Relaxed surfaces of MgSe2 (Pnnm)

Miller indices refer to the conventional cell with roughly a = 5.3 Å, b = 6.5 Å, c = 4.0 Å. A slab's termination, or an adsorbate's site, needn't be the most stable one. Unless it was free, the lattice is the bulk crystal's, which may come from another functional.

A (101) slab (10 Mg and 20 Se atoms), relaxed in r2SCAN:
30
Lattice="6.4903 0 0 0 6.6547 0 0 0 28.3967" pbc="T T F"
Se 3.968 3.288 7.066
Se 5.768 6.616 7.066
Mg 6.365 2.436 7.922
Mg 3.37 5.763 7.922
Se 2.528 1.757 8.22
Se 0.717 5.085 8.22
Se 5.751 2.487 10.466
Se 3.984 5.814 10.466
Mg 3.199 1.726 10.914
Mg 0.046 5.054 10.914
Se 0.709 0.956 11.563
Se 2.536 4.283 11.563
Se 3.945 1.638 13.598
Se 5.791 4.965 13.598
Mg 0 0.886 14.198
Mg 3.245 4.213 14.198
Se 2.546 0.133 14.798
Se 0.699 3.461 14.798
Se 5.781 0.815 16.834
Se 3.954 4.142 16.834
Mg 3.291 0.045 17.483
Mg 6.444 3.372 17.483
Se 2.506 2.612 17.93
Se 0.739 5.939 17.93
Se 3.962 0.014 20.177
Se 5.773 3.341 20.177
Mg 3.12 2.663 20.474
Mg 0.125 5.99 20.474
Se 0.722 1.81 21.331
Se 2.523 5.138 21.331

A (010) slab (4 Mg and 8 Se atoms), relaxed in r2SCAN:
12
Lattice="4.0898 0 0 0 5.2497 0 0 0 25.4761" pbc="T T F"
Se 0 1.115 7.086
Mg 2.045 2.556 8.029
Se 0 4.377 8.416
Se 2.045 1.613 10.463
Mg 0 5.174 11.063
Se 2.045 3.541 11.843
Se 0 0.916 13.633
Mg 2.045 2.549 14.413
Se 0 4.238 15.013
Se 2.045 1.752 17.06
Mg 0 5.18 17.447
Se 2.045 3.74 18.39

A (001) slab (16 Mg and 32 Se atoms), relaxed in r2SCAN:
48
Lattice="6.4903 0 0 0 10.4994 0 0 0 30.6791" pbc="T T F"
Se 2.482 4.315 7.15
Se 4.008 6.185 7.15
Mg 0 5.25 7.736
Se 0.649 1.674 8.991
Se 5.841 8.825 8.991
Mg 3.011 2.87 9.303
Mg 3.479 7.629 9.303
Se 5.699 3.511 9.452
Se 0.791 6.988 9.452
Mg 0 0 10.987
Se 3.937 0.97 11.093
Se 2.553 9.53 11.093
Se 2.504 4.324 11.418
Se 3.986 6.176 11.418
Mg 0 5.25 11.461
Se 0.713 1.651 13.154
Se 5.778 8.848 13.154
Mg 3.272 2.541 13.294
Mg 3.219 7.959 13.294
Se 5.785 3.543 13.438
Se 0.705 6.957 13.438
Mg 0 0 15.186
Se 3.96 0.95 15.335
Se 2.53 4.299 15.344
Se 3.96 6.2 15.344
Se 2.53 9.549 15.335
Mg 0 5.25 15.493
Se 0.705 1.707 17.241
Se 5.785 8.792 17.241
Mg 3.219 2.709 17.385
Mg 3.272 7.791 17.385
Se 5.778 3.599 17.525
Se 0.713 6.901 17.525
Mg 0 0 19.218
Se 3.986 0.926 19.261
Se 2.504 9.573 19.261
Se 2.553 4.28 19.586
Se 3.937 6.219 19.586
Mg 0 5.25 19.692
Se 0.791 1.739 21.227
Se 5.699 8.761 21.227
Mg 3.479 2.38 21.376
Mg 3.011 8.12 21.376
Se 5.841 3.576 21.688
Se 0.649 6.924 21.688
Mg 0 0 22.943
Se 4.008 0.935 23.529
Se 2.482 9.564 23.529

A (201) slab (10 Mg and 20 Se atoms), relaxed in r2SCAN with the first 12 atoms held:
30
Lattice="6.4903 0 0 0 9.7193 0 0 0 25.0627" pbc="T T F"
Mg 0 0.606 10.474
Se 5.78 7.702 10.776
Se 2.535 0.092 11.276
Mg 3.245 7.187 11.578
Se 3.955 4.563 11.88
Se 0.71 6.672 12.38
Mg 0 4.048 12.683
Se 5.78 1.424 12.985
Se 2.535 3.533 13.485
Mg 3.245 0.909 13.787
Se 3.955 8.005 14.089
Se 0.71 0.395 14.589
Se 3.907 7.124 7.236
Se 0.337 9.517 7.84
Mg 2.747 9.22 8.041
Mg 6.373 6.987 8.356
Se 5.723 4.281 8.497
Se 2.471 6.273 8.963
Mg 3.278 3.785 9.506
Se 3.931 1.153 9.639
Se 0.665 3.264 10.125
Mg 0.089 7.468 14.767
Se 5.824 4.984 15.281
Mg 3.217 4.473 15.814
Se 2.557 7.066 15.778
Se 3.934 1.887 16.389
Mg 6.475 1.607 16.858
Se 0.819 4.024 16.953
Se 1.171 0.094 18.48
Se 2.712 1.818 18.486
